Relaxed structures: R-3m NaScO2(10-14) on Fm-3m SrO(100)

5 cells of NaScO2(10-14) on 8 of SrO(100), with [3-2-1-1] along [011]; the film is strained by +3.2% and +0.6% in the plane and −0.8% along its normal. The learned potential PET-MAD placed the film on the substrate, for up to three pairs of terminations. DFT then relaxed up to 6 Å on each side of the interface, with the rest of the substrate held and the rest of the film rigid, and the same atoms of each slab alone.

The interface (40 Na, 136 O, 40 Sc and 56 Sr atoms), relaxed in r2SCAN+rVV10:
272
Lattice="7.2816 0 0 0 14.5632 0 0 0 48" pbc="T T F"
Sr 0 0 7.044
Sr 3.64 0 7.044
Sr 0 3.641 7.044
Sr 3.64 3.641 7.044
Sr 0 7.282 7.044
Sr 3.64 7.282 7.044
Sr 0 10.922 7.044
Sr 3.64 10.922 7.044
O 1.819 1.816 7.115
O 5.46 1.816 7.115
O 1.819 5.457 7.115
O 5.46 5.457 7.115
O 1.819 9.098 7.115
O 5.46 9.098 7.115
O 1.819 12.738 7.115
O 5.46 12.738 7.115
O 3.639 0.001 9.595
O 7.28 0.001 9.595
Sr 1.821 1.822 9.594
Sr 5.462 1.822 9.594
O 3.639 3.642 9.595
O 7.28 3.642 9.595
Sr 1.821 5.463 9.594
Sr 5.462 5.463 9.594
O 3.639 7.283 9.595
O 7.28 7.283 9.595
Sr 1.821 9.104 9.594
Sr 5.462 9.104 9.594
O 3.639 10.924 9.595
O 7.28 10.924 9.595
Sr 1.821 12.744 9.594
Sr 5.462 12.744 9.594
Sr 0 0 12.176
Sr 3.641 0 12.176
O 1.82 1.82 12.176
O 5.461 1.82 12.176
Sr 0 3.641 12.176
Sr 3.641 3.641 12.176
O 1.82 5.461 12.176
O 5.461 5.461 12.176
Sr 0 7.282 12.176
Sr 3.641 7.282 12.176
O 1.82 9.102 12.176
O 5.461 9.102 12.176
Sr 0 10.922 12.176
Sr 3.641 10.922 12.176
O 1.82 12.743 12.176
O 5.461 12.743 12.176
O 0 0 14.75
O 3.641 0 14.75
Sr 1.82 1.82 14.75
Sr 5.461 1.82 14.75
O 0 3.641 14.75
O 3.641 3.641 14.75
Sr 1.82 5.461 14.75
Sr 5.461 5.461 14.75
O 0 7.282 14.75
O 3.641 7.282 14.75
Sr 1.82 9.102 14.75
Sr 5.461 9.102 14.75
O 0 10.922 14.75
O 3.641 10.922 14.75
Sr 1.82 12.743 14.75
Sr 5.461 12.743 14.75
Sr 0 0 17.325
Sr 3.641 0 17.325
O 1.82 1.82 17.325
O 5.461 1.82 17.325
Sr 0 3.641 17.325
Sr 3.641 3.641 17.325
O 1.82 5.461 17.325
O 5.461 5.461 17.325
Sr 0 7.282 17.325
Sr 3.641 7.282 17.325
O 1.82 9.102 17.325
O 5.461 9.102 17.325
Sr 0 10.922 17.325
Sr 3.641 10.922 17.325
O 1.82 12.743 17.325
O 5.461 12.743 17.325
O 7.28 0.009 19.874
Sr 1.819 1.811 19.877
Sr 5.446 1.811 19.89
O 0.006 3.684 19.921
O 3.598 3.67 19.939
Sr 1.807 5.469 19.899
Sr 5.449 5.468 19.903
O 0.061 7.292 19.934
O 3.595 7.267 19.915
Sr 1.832 9.097 19.887
Sr 5.489 9.094 19.885
O 0.04 10.913 19.944
O 3.617 10.875 19.909
Sr 1.818 12.753 19.902
Sr 5.467 12.758 19.873
O 3.643 14.546 19.877
O 1.874 1.782 22.312
O 5.458 1.812 22.324
O 5.398 5.402 22.343
O 5.583 9.102 22.268
O 5.389 12.719 22.302
Sr 7.189 3.713 22.424
Sr 3.678 10.838 22.407
O 1.776 12.757 22.398
Sr 0.059 0.115 22.463
Sr 3.576 3.511 22.491
Sr 3.732 7.156 22.505
Sr 7.214 11.094 22.502
Sr 3.645 14.469 22.455
Sr 0.032 7.43 22.557
O 1.642 5.53 22.814
O 2.054 9.009 22.88
Sc 1.472 5.633 24.984
O 3.264 6.738 25.008
Sc 2.577 8.824 25.012
Na 1.355 13.026 25.046
O 0.323 0.708 25.091
O 1.9 3.626 25.127
O 4.558 9.67 25.069
Na 2.723 1.444 25.183
O 0.612 7.836 25.241
Na 4.398 4.428 25.273
O 6.7 4.783 25.307
Na 5.532 7.367 25.261
Na 6.94 10.102 25.343
O 2.152 10.887 25.348
O 6.194 12.416 25.257
O 3.717 13.758 25.321
Sc 4.286 11.648 25.413
Sc 5.731 14.459 25.428
O 5.195 2.032 25.462
Sc 7.229 2.748 25.451
O 2.558 8.775 27.233
O 1.213 5.837 27.27
O 7.075 2.877 27.408
Sc 6.551 5.044 27.416
Na 3.53 6.513 27.391
Sc 0.66 7.876 27.353
Sc 2.034 10.823 27.416
O 4.08 11.682 27.381
O 5.558 14.556 27.405
Na 0.671 0.59 27.508
Sc 4.991 2.12 27.49
Na 2.168 3.602 27.466
O 5.924 7.07 27.547
Na 4.924 9.35 27.458
Na 6.503 12.289 27.528
Sc 3.501 13.78 27.488
O 3.025 1.28 27.595
O 4.526 4.193 27.582
O 0.069 10.007 27.578
O 1.571 12.951 27.597
O 6.39 5.072 29.549
O 0.535 7.962 29.531
O 4.908 2.161 29.593
O 1.986 10.879 29.553
O 3.451 13.807 29.573
Sc 2.911 1.344 29.71
Na 0.012 2.789 29.708
Sc 4.397 4.262 29.688
Na 1.472 5.705 29.675
Sc 5.846 7.152 29.677
Na 2.892 8.602 29.668
Sc 0.002 10.04 29.677
Na 4.364 11.516 29.695
Sc 1.458 12.962 29.702
Na 5.823 14.436 29.714
O 0.93 0.493 29.807
O 2.387 3.405 29.807
O 3.843 6.318 29.807
O 5.299 9.231 29.807
O 6.755 12.143 29.807
O 2.807 1.401 31.807
O 4.263 4.314 31.807
O 5.719 7.226 31.807
O 7.175 10.139 31.807
O 1.35 13.052 31.807
Sc 0.814 0.564 31.928
Na 5.183 2.02 31.928
Sc 2.27 3.477 31.928
Na 6.639 4.933 31.928
Sc 3.727 6.39 31.928
Na 0.814 7.845 31.928
Sc 5.183 9.302 31.928
Na 2.27 10.758 31.928
Sc 6.639 12.215 31.928
Na 3.726 13.67 31.928
O 0.276 2.64 32.048
O 1.732 5.553 32.048
O 3.188 8.466 32.048
O 4.645 11.378 32.048
O 6.101 14.291 32.048
O 0.696 0.636 34.048
O 2.152 3.549 34.048
O 3.608 6.462 34.048
O 5.064 9.374 34.048
O 6.521 12.287 34.048
Na 3.072 1.255 34.169
Sc 0.159 2.712 34.169
Na 4.528 4.168 34.169
Sc 1.616 5.625 34.169
Na 5.984 7.08 34.169
Sc 3.072 8.537 34.169
Na 0.159 9.993 34.169
Sc 4.528 11.45 34.169
Na 1.615 12.905 34.169
Sc 5.985 14.363 34.169
O 5.446 1.875 34.289
O 6.903 4.788 34.289
O 1.077 7.701 34.289
O 2.534 10.613 34.289
O 3.99 13.526 34.289
O 0.041 2.784 36.289
O 1.497 5.697 36.289
O 2.954 8.609 36.289
O 4.41 11.522 36.289
O 5.866 14.434 36.289
Na 0.961 0.49 36.41
Sc 5.33 1.947 36.41
Na 2.417 3.403 36.41
Sc 6.786 4.86 36.41
Na 3.873 6.315 36.41
Sc 0.961 7.772 36.41
Na 5.33 9.228 36.41
Sc 2.417 10.685 36.41
Na 6.786 12.14 36.41
Sc 3.874 13.598 36.41
O 3.335 1.111 36.53
O 4.792 4.023 36.53
O 6.248 6.936 36.53
O 0.423 9.848 36.53
O 1.879 12.761 36.53
O 5.213 2.001 38.515
O 6.67 4.913 38.515
O 0.844 7.826 38.515
O 2.301 10.738 38.515
O 3.757 13.651 38.515
Na 0.29 2.645 38.622
Na 1.747 5.558 38.622
Na 3.203 8.47 38.622
Na 4.659 11.383 38.622
Na 6.115 14.296 38.622
O 1.223 0.354 38.746
Sc 3.253 1.161 38.661
O 2.679 3.267 38.746
Sc 4.709 4.074 38.661
O 4.135 6.18 38.746
Sc 6.166 6.986 38.661
O 5.592 9.092 38.746
Sc 0.34 9.899 38.661
O 7.048 12.005 38.746
Sc 1.797 12.811 38.661
O 3.085 1.242 40.731
O 4.542 4.154 40.731
O 5.998 7.067 40.731
O 0.173 9.98 40.731
O 1.629 12.892 40.731
Sc 1.038 0.451 40.753
Sc 2.494 3.364 40.753
Sc 3.95 6.277 40.753
Sc 5.407 9.189 40.753
Sc 6.863 12.102 40.753
O 0.626 2.472 40.938
O 2.082 5.385 40.938
O 3.539 8.297 40.938
O 4.995 11.21 40.938
O 6.451 14.123 40.938
Na 5.495 1.861 40.976
Na 6.951 4.774 40.976
Na 1.126 7.686 40.976
Na 2.582 10.599 40.976
Na 4.038 13.511 40.976

The strained slab of R-3m NaScO2(10-14) alone (40 Na, 80 O and 40 Sc atoms), relaxed in r2SCAN+rVV10:
160
Lattice="7.2816 0 0 0 14.5632 0 0 0 30.24" pbc="T T F"
O 0.319 0.805 7.223
Na 2.733 1.423 7.192
O 1.775 3.717 7.223
Na 4.189 4.335 7.195
O 3.232 6.63 7.223
Na 5.644 7.245 7.193
O 4.688 9.543 7.223
Na 7.1 10.158 7.193
O 6.144 12.456 7.223
Na 1.275 13.072 7.193
O 5.138 2.037 7.431
Sc 7.184 2.833 7.414
O 6.594 4.949 7.431
Sc 1.359 5.746 7.414
O 0.769 7.861 7.431
Sc 2.816 8.659 7.414
O 2.225 10.774 7.431
Sc 4.272 11.572 7.414
O 3.682 13.687 7.431
Sc 5.728 14.484 7.414
O 5.549 0.01 9.418
O 7.005 2.923 9.418
O 1.18 5.835 9.418
O 2.637 8.748 9.418
O 4.093 11.661 9.418
Na 0.656 0.636 9.546
Sc 4.974 2.119 9.503
Na 2.111 3.547 9.547
Sc 6.431 5.031 9.504
Na 3.568 6.462 9.547
Sc 0.606 7.943 9.503
Na 5.025 9.374 9.546
Sc 2.061 10.857 9.503
Na 6.48 12.287 9.548
Sc 3.518 13.769 9.503
O 3.014 1.278 9.651
O 4.47 4.191 9.651
O 5.927 7.103 9.651
O 0.101 10.016 9.651
O 1.558 12.929 9.651
O 4.895 2.158 11.634
O 6.351 5.07 11.634
O 0.526 7.983 11.634
O 1.982 10.896 11.634
O 3.438 13.808 11.634
Sc 2.91 1.332 11.766
Na 7.267 2.789 11.759
Sc 4.366 4.245 11.767
Na 1.443 5.702 11.759
Sc 5.823 7.158 11.767
Na 2.9 8.616 11.759
Sc 7.279 10.07 11.766
Na 4.356 11.527 11.758
Sc 1.454 12.983 11.767
Na 5.812 14.441 11.759
O 0.915 0.499 11.877
O 2.371 3.411 11.877
O 3.827 6.324 11.877
O 5.284 9.237 11.877
O 6.74 12.149 11.877
O 2.791 1.407 13.877
O 4.247 4.32 13.877
O 5.704 7.232 13.877
O 7.16 10.145 13.877
O 1.335 13.058 13.877
Sc 0.798 0.57 13.998
Na 5.167 2.026 13.998
Sc 2.255 3.483 13.998
Na 6.623 4.939 13.998
Sc 3.711 6.396 13.998
Na 0.798 7.851 13.998
Sc 5.167 9.308 13.998
Na 2.254 10.764 13.998
Sc 6.624 12.221 13.998
Na 3.711 13.676 13.998
O 0.26 2.646 14.118
O 1.716 5.559 14.118
O 3.173 8.472 14.118
O 4.629 11.384 14.118
O 6.085 14.297 14.118
O 0.68 0.642 16.118
O 2.136 3.555 16.118
O 3.593 6.468 16.118
O 5.049 9.38 16.118
O 6.505 12.293 16.118
Na 3.056 1.261 16.239
Sc 0.144 2.718 16.239
Na 4.512 4.173 16.239
Sc 1.6 5.631 16.239
Na 5.969 7.086 16.239
Sc 3.057 8.543 16.239
Na 0.143 9.999 16.239
Sc 4.513 11.456 16.239
Na 1.6 12.911 16.239
Sc 5.969 14.368 16.239
O 5.431 1.881 16.36
O 6.887 4.794 16.36
O 1.062 7.707 16.36
O 2.518 10.619 16.36
O 3.974 13.532 16.36
O 0.025 2.79 18.359
O 1.482 5.702 18.359
O 2.938 8.615 18.359
O 4.394 11.528 18.359
O 5.851 14.44 18.359
Na 0.945 0.496 18.48
Sc 5.314 1.953 18.48
Na 2.401 3.409 18.48
Sc 6.771 4.866 18.48
Na 3.858 6.321 18.48
Sc 0.946 7.778 18.48
Na 5.314 9.234 18.48
Sc 2.402 10.691 18.48
Na 6.77 12.146 18.48
Sc 3.858 13.604 18.48
O 3.32 1.117 18.601
O 4.776 4.029 18.601
O 6.232 6.942 18.601
O 0.407 9.854 18.601
O 1.863 12.767 18.601
O 5.198 2.007 20.585
O 6.654 4.919 20.585
O 0.829 7.832 20.585
O 2.285 10.744 20.585
O 3.741 13.657 20.585
Sc 3.237 1.167 20.732
Na 0.275 2.651 20.693
Sc 4.694 4.08 20.732
Na 1.731 5.564 20.693
Sc 6.15 6.992 20.732
Na 3.187 8.476 20.693
Sc 0.325 9.905 20.732
Na 4.644 11.389 20.693
Sc 1.781 12.817 20.732
Na 6.1 14.302 20.693
O 1.207 0.36 20.816
O 2.663 3.273 20.816
O 4.12 6.186 20.816
O 5.576 9.098 20.816
O 7.032 12.011 20.816
Sc 1.022 0.457 22.823
O 3.07 1.248 22.801
Sc 2.478 3.37 22.823
O 4.526 4.16 22.801
Sc 3.935 6.282 22.823
O 5.982 7.073 22.801
Sc 5.391 9.195 22.823
O 0.157 9.986 22.801
Sc 6.848 12.108 22.823
O 1.614 12.898 22.801
Na 5.479 1.867 23.046
O 0.611 2.478 23.009
Na 6.936 4.779 23.046
O 2.067 5.391 23.009
Na 1.11 7.692 23.046
O 3.523 8.303 23.009
Na 2.567 10.605 23.046
O 4.979 11.216 23.009
Na 4.023 13.517 23.046
O 6.436 14.129 23.009
